Relaxed structures from a DFT study of atomic H adsorbed on Al/Ni-terminated NiAl(110) precovered with 7.5 Cl per nm²

They can include metastable forms and reference structures, such as a clean host or a free molecule. Learned potentials proposed many of the starting structures, and made any amorphous part.

A slab (Al32Cl7HNi32), relaxed in rev-vdW-DF2 with the first 32 atoms held:
72
Lattice="9.9787 0 0 -3.3262 9.408 0 0 0 22.5" pbc="T T F"
Ni 0 0 6
Al 2.495 0 6
Ni 4.989 0 6
Al 7.484 0 6
Al -0.832 2.352 6
Ni 1.663 2.352 6
Al 4.158 2.352 6
Ni 6.652 2.352 6
Ni -1.663 4.704 6
Al 0.832 4.704 6
Ni 3.326 4.704 6
Al 5.821 4.704 6
Al -2.495 7.056 6
Ni 0 7.056 6
Al 2.495 7.056 6
Ni 4.989 7.056 6
Al 0.832 1.176 8.037
Ni 3.326 1.176 8.037
Al 5.821 1.176 8.037
Ni 8.316 1.176 8.037
Ni 0 3.528 8.037
Al 2.495 3.528 8.037
Ni 4.989 3.528 8.037
Al 7.484 3.528 8.037
Al -0.832 5.88 8.037
Ni 1.663 5.88 8.037
Al 4.158 5.88 8.037
Ni 6.653 5.88 8.037
Ni -1.663 8.232 8.037
Al 0.832 8.232 8.037
Ni 3.326 8.232 8.037
Al 5.821 8.232 8.037
Al 2.495 0 10.021
Al 7.49 0.005 10.002
Al 4.158 2.354 10.021
Al 9.145 2.355 10.006
Al 0.829 4.706 10.006
Al 5.812 4.714 10.014
Al 2.49 7.049 10.002
Al 7.471 7.062 10.013
Ni 1.654 2.362 10.142
Ni 6.654 2.353 10.129
Ni 8.291 4.721 10.123
Ni 0.001 7.055 10.128
Ni 4.968 7.065 10.112
Ni 1.673 9.402 10.097
Ni 3.338 4.713 10.164
Ni 6.653 9.4 10.152
Ni 3.378 1.14 11.918
Ni 8.263 1.22 11.898
Ni 0.028 3.509 11.894
Ni 4.943 3.579 11.911
Ni 1.603 5.917 11.899
Ni 6.644 5.889 11.918
Ni -1.726 8.257 11.91
Ni 3.288 8.256 11.924
Al 0.82 1.183 12.211
Al 5.818 1.152 12.19
Al 2.485 3.538 12.217
Al 7.46 3.547 12.178
Al -0.858 5.898 12.177
Al 0.851 8.244 12.188
Al 5.755 8.255 12.236
Al 4.116 5.944 12.27
H 3.747 7.912 13.317
Cl 9.211 0.568 14.009
Cl 2.445 1.796 13.991
Cl 5.803 2.743 14
Cl -0.927 4.181 13.976
Cl 2.503 5.229 14.016
Cl 5.873 6.385 14.047
Cl -0.654 7.726 14.001

A slab (Al32Cl7HNi32), relaxed in rev-vdW-DF2 with the first 32 atoms held:
72
Lattice="9.9787 0 0 -3.3262 9.408 0 0 0 22.5" pbc="T T F"
Ni 0 0 6
Al 2.495 0 6
Ni 4.989 0 6
Al 7.484 0 6
Al -0.832 2.352 6
Ni 1.663 2.352 6
Al 4.158 2.352 6
Ni 6.652 2.352 6
Ni -1.663 4.704 6
Al 0.832 4.704 6
Ni 3.326 4.704 6
Al 5.821 4.704 6
Al -2.495 7.056 6
Ni 0 7.056 6
Al 2.495 7.056 6
Ni 4.989 7.056 6
Al 0.832 1.176 8.037
Ni 3.326 1.176 8.037
Al 5.821 1.176 8.037
Ni 8.316 1.176 8.037
Ni 0 3.528 8.037
Al 2.495 3.528 8.037
Ni 4.989 3.528 8.037
Al 7.484 3.528 8.037
Al -0.832 5.88 8.037
Ni 1.663 5.88 8.037
Al 4.158 5.88 8.037
Ni 6.653 5.88 8.037
Ni -1.663 8.232 8.037
Al 0.832 8.232 8.037
Ni 3.326 8.232 8.037
Al 5.821 8.232 8.037
Al 2.509 0.003 10.014
Al 7.493 0.001 10.004
Al 4.161 2.338 10.014
Al 9.142 2.355 10.007
Al 0.827 4.708 10.007
Al 5.817 4.692 10.017
Al 2.497 7.048 10.003
Al -2.484 7.064 10.017
Ni 9.972 0.006 10.128
Ni 1.675 2.344 10.116
Ni 6.634 2.349 10.147
Ni -1.662 4.704 10.145
Ni 3.319 4.71 10.13
Ni 5.016 7.037 10.068
Ni -0.003 7.076 10.148
Ni 1.699 9.383 10.157
Ni 3.3 1.197 11.924
Ni 8.351 1.154 11.899
Ni 5.008 3.48 11.914
Ni -0.042 3.558 11.894
Ni 1.696 5.855 11.898
Ni 6.588 5.926 11.895
Ni -1.611 8.23 11.913
Ni 3.343 8.218 11.92
Al 5.843 1.146 12.245
Al 0.832 1.177 12.172
Al 2.496 3.529 12.173
Al 7.478 3.529 12.211
Al -0.833 5.886 12.212
Al 4.144 5.926 12.185
Al 0.867 8.225 12.247
Al 5.776 8.232 12.183
H 3.947 7.762 13.288
Cl 4.172 0.571 14.036
Cl 7.457 1.822 14.022
Cl 0.924 2.874 13.983
Cl 4.168 4.371 14.006
Cl 7.512 5.269 13.979
Cl 0.765 6.469 14.021
Cl -2.726 8.723 14.004

A slab (Al32Cl7HNi32), relaxed in rev-vdW-DF2 with the first 32 atoms held:
72
Lattice="9.9787 0 0 -3.3262 9.408 0 0 0 22.5" pbc="T T F"
Ni 0 0 6
Al 2.495 0 6
Ni 4.989 0 6
Al 7.484 0 6
Al -0.832 2.352 6
Ni 1.663 2.352 6
Al 4.158 2.352 6
Ni 6.652 2.352 6
Ni -1.663 4.704 6
Al 0.832 4.704 6
Ni 3.326 4.704 6
Al 5.821 4.704 6
Al -2.495 7.056 6
Ni 0 7.056 6
Al 2.495 7.056 6
Ni 4.989 7.056 6
Al 0.832 1.176 8.037
Ni 3.326 1.176 8.037
Al 5.821 1.176 8.037
Ni 8.316 1.176 8.037
Ni 0 3.528 8.037
Al 2.495 3.528 8.037
Ni 4.989 3.528 8.037
Al 7.484 3.528 8.037
Al -0.832 5.88 8.037
Ni 1.663 5.88 8.037
Al 4.158 5.88 8.037
Ni 6.653 5.88 8.037
Ni -1.663 8.232 8.037
Al 0.832 8.232 8.037
Ni 3.326 8.232 8.037
Al 5.821 8.232 8.037
Al 2.494 -0.001 9.972
Al 7.494 0.002 10.013
Al 4.154 2.348 10.008
Al 9.141 2.361 10.009
Al 0.822 4.704 9.999
Al 5.802 4.694 10.021
Al 2.506 7.046 10.02
Ni 1.676 2.346 10.115
Ni 6.637 2.36 10.117
Ni 3.31 4.718 10.146
Ni 8.309 4.717 10.123
Al -2.487 7.09 10.067
Ni 0.001 7.078 10.132
Ni 1.685 9.378 10.053
Ni 0.001 0.017 10.153
Ni 4.999 7.044 10.168
Ni 3.309 1.135 11.915
Ni 8.332 1.169 11.905
Ni 4.979 3.443 11.924
Ni -0.047 3.577 11.897
Ni 1.673 5.815 11.895
Ni 6.571 5.884 11.902
Ni 3.282 8.288 11.92
Ni -1.553 8.378 11.975
Al 0.801 1.231 12.177
Al 5.784 1.169 12.167
Al 2.501 3.501 12.199
Al 7.469 3.523 12.179
Al -0.86 5.918 12.173
Al 0.889 8.226 12.16
Al 5.83 8.237 12.226
Al 4.139 5.87 12.268
H -0.422 9.333 12.948
Cl 7.311 1.68 13.998
Cl 0.874 2.839 14.004
Cl 4.149 4.136 14.033
Cl 7.511 5.204 13.964
Cl 0.742 6.579 13.979
Cl 3.968 7.53 14.007
Cl -2.859 8.643 14.1

A slab (Al32Cl7HNi32), relaxed in rev-vdW-DF2 with the first 32 atoms held:
72
Lattice="9.9787 0 0 -3.3262 9.408 0 0 0 22.5" pbc="T T F"
Ni 0 0 6
Al 2.495 0 6
Ni 4.989 0 6
Al 7.484 0 6
Al -0.832 2.352 6
Ni 1.663 2.352 6
Al 4.158 2.352 6
Ni 6.652 2.352 6
Ni -1.663 4.704 6
Al 0.832 4.704 6
Ni 3.326 4.704 6
Al 5.821 4.704 6
Al -2.495 7.056 6
Ni 0 7.056 6
Al 2.495 7.056 6
Ni 4.989 7.056 6
Al 0.832 1.176 8.037
Ni 3.326 1.176 8.037
Al 5.821 1.176 8.037
Ni 8.316 1.176 8.037
Ni 0 3.528 8.037
Al 2.495 3.528 8.037
Ni 4.989 3.528 8.037
Al 7.484 3.528 8.037
Al -0.832 5.88 8.037
Ni 1.663 5.88 8.037
Al 4.158 5.88 8.037
Ni 6.653 5.88 8.037
Ni -1.663 8.232 8.037
Al 0.832 8.232 8.037
Ni 3.326 8.232 8.037
Al 5.821 8.232 8.037
Al 4.174 2.347 10.01
Al -0.818 2.366 10.038
Al 5.837 4.7 10.014
Al 2.494 7.066 10.029
Al 7.485 7.051 10.021
Al -0.832 9.399 10.004
Al 4.146 9.403 9.959
Ni 1.686 2.346 10.114
Ni 6.66 2.359 10.088
Al 0.832 4.686 10.055
Ni 3.335 4.705 10.094
Ni 4.974 7.067 10.121
Ni 1.665 9.377 10.14
Ni 6.643 9.392 10.075
Ni -1.637 4.734 10.163
Ni -0.008 7.039 10.192
Ni 8.258 1.107 11.88
Ni 3.282 1.21 11.887
Ni 4.96 3.547 11.931
Ni 6.686 5.846 11.904
Ni 1.711 5.853 11.921
Ni -1.625 8.211 11.909
Ni -0.019 3.498 12.009
Ni 3.396 8.358 11.956
Al 0.782 1.184 12.119
Al 5.792 1.219 12.144
Al 4.165 5.869 12.117
Al 2.531 3.519 12.175
Al 7.544 3.482 12.164
Al 5.862 8.217 12.159
Al 0.825 8.253 12.214
Al -0.844 5.864 12.364
H 4.381 9.338 12.94
Cl 2.243 7.096 13.826
Cl 4.017 0.507 13.977
Cl 6.12 3.032 13.983
Cl 5.533 6.353 13.954
Cl -2.583 9.101 13.95
Cl 1.245 3.283 14.062
Cl -0.954 5.949 14.545

A slab (Al32Cl7HNi32), relaxed in rev-vdW-DF2 with the first 32 atoms held:
72
Lattice="9.9787 0 0 -3.3262 9.408 0 0 0 22.5" pbc="T T F"
Ni 0 0 6
Al 2.495 0 6
Ni 4.989 0 6
Al 7.484 0 6
Al -0.832 2.352 6
Ni 1.663 2.352 6
Al 4.158 2.352 6
Ni 6.652 2.352 6
Ni -1.663 4.704 6
Al 0.832 4.704 6
Ni 3.326 4.704 6
Al 5.821 4.704 6
Al -2.495 7.056 6
Ni 0 7.056 6
Al 2.495 7.056 6
Ni 4.989 7.056 6
Al 0.832 1.176 8.037
Ni 3.326 1.176 8.037
Al 5.821 1.176 8.037
Ni 8.316 1.176 8.037
Ni 0 3.528 8.037
Al 2.495 3.528 8.037
Ni 4.989 3.528 8.037
Al 7.484 3.528 8.037
Al -0.832 5.88 8.037
Ni 1.663 5.88 8.037
Al 4.158 5.88 8.037
Ni 6.653 5.88 8.037
Ni -1.663 8.232 8.037
Al 0.832 8.232 8.037
Ni 3.326 8.232 8.037
Al 5.821 8.232 8.037
Al 2.498 0.002 9.97
Al 7.483 0.01 9.999
Al 9.137 2.357 10.01
Al 0.832 4.695 10.013
Al 5.824 4.725 10.022
Al 2.509 7.05 10.021
Al -2.492 7.063 10.008
Al 4.129 2.335 10.065
Ni 6.639 2.354 10.123
Ni 8.304 4.718 10.118
Ni 0.035 7.047 10.055
Ni 4.973 7.068 10.145
Ni -3.314 9.402 10.116
Ni 1.645 9.401 10.132
Ni 1.647 2.344 10.156
Ni 3.338 4.699 10.167
Ni 8.256 1.205 11.9
Ni 0.012 3.517 11.906
Ni 4.958 3.601 11.904
Ni 1.599 5.905 11.921
Ni 6.73 5.919 11.924
Ni 3.392 8.247 11.896
Ni -1.628 8.267 11.914
Ni 3.23 1.03 11.971
Al 0.772 1.188 12.186
Al 5.779 1.192 12.172
Al 2.493 3.52 12.223
Al 7.485 3.546 12.176
Al -0.835 5.92 12.169
Al 0.858 8.182 12.16
Al 5.849 8.238 12.199
Al 4.165 5.902 12.261
H -0.628 9.056 12.941
Cl 9.266 0.601 14.009
Cl 5.925 2.96 13.968
Cl -0.796 4.323 14
Cl 2.553 5.517 14.006
Cl 5.809 6.494 14.032
Cl 2.355 8.871 13.982
Cl 2.546 2.176 14.102
